Relaxed structures: P63/mmc Hf(0001) on P4/nmm BaHfN2(001)

12 cells of Hf(0001) on 6 of BaHfN2(001), with [11-20] along [120]; the film is strained by +1.8% and −4.9% in the plane and +0.4% along its normal. The learned potential PET-MAD placed the film on the substrate, for up to three pairs of terminations. DFT then relaxed up to 6 Å on each side of the interface, with the rest of the substrate held and the rest of the film rigid, and the same atoms of each slab alone.

The strained slab of P63/mmc Hf(0001) alone (Hf60), relaxed in r2SCAN+rVV10:
60
Lattice="4.1228 8.2456 0 -8.2456 8.2456 0 0 0 23.04" pbc="T T F"
Hf 0.01 2.165 6.569
Hf -4.803 4.915 6.567
Hf -1.71 4.915 6.567
Hf 1.382 4.915 6.567
Hf -6.519 7.661 6.567
Hf -3.427 7.663 6.567
Hf -0.334 7.662 6.567
Hf 2.757 7.662 6.567
Hf -5.144 10.409 6.568
Hf -2.052 10.411 6.569
Hf 1.041 10.41 6.568
Hf -3.771 13.159 6.566
Hf -3.284 3.953 8.945
Hf -0.192 3.953 8.945
Hf -5 6.701 8.946
Hf -1.909 6.702 8.946
Hf 1.183 6.701 8.946
Hf -6.718 9.449 8.946
Hf -3.626 9.449 8.946
Hf -0.534 9.449 8.946
Hf 2.558 9.449 8.947
Hf -5.345 12.198 8.945
Hf -2.253 12.199 8.946
Hf -3.97 14.946 8.945
Hf 0.052 2.166 11.52
Hf -4.758 4.915 11.52
Hf -1.666 4.915 11.52
Hf 1.426 4.915 11.52
Hf -6.476 7.663 11.52
Hf -3.384 7.663 11.52
Hf -0.292 7.663 11.52
Hf 2.801 7.663 11.52
Hf -5.102 10.412 11.52
Hf -2.009 10.412 11.52
Hf 1.083 10.412 11.52
Hf -3.727 13.161 11.52
Hf -3.243 3.97 14.088
Hf -0.151 3.971 14.088
Hf -4.961 6.719 14.088
Hf -1.869 6.719 14.088
Hf 1.223 6.719 14.088
Hf -6.679 9.467 14.088
Hf -3.587 9.467 14.088
Hf -0.495 9.468 14.088
Hf 2.598 9.468 14.088
Hf -5.304 12.216 14.088
Hf -2.212 12.216 14.088
Hf -3.93 14.965 14.088
Hf 0.044 2.171 16.52
Hf -4.766 4.92 16.52
Hf -1.674 4.92 16.52
Hf 1.418 4.92 16.52
Hf -6.484 7.668 16.52
Hf -3.392 7.668 16.52
Hf -0.3 7.668 16.52
Hf 2.792 7.668 16.52
Hf -5.11 10.416 16.52
Hf -2.018 10.416 16.52
Hf 1.074 10.416 16.52
Hf -3.736 13.165 16.52
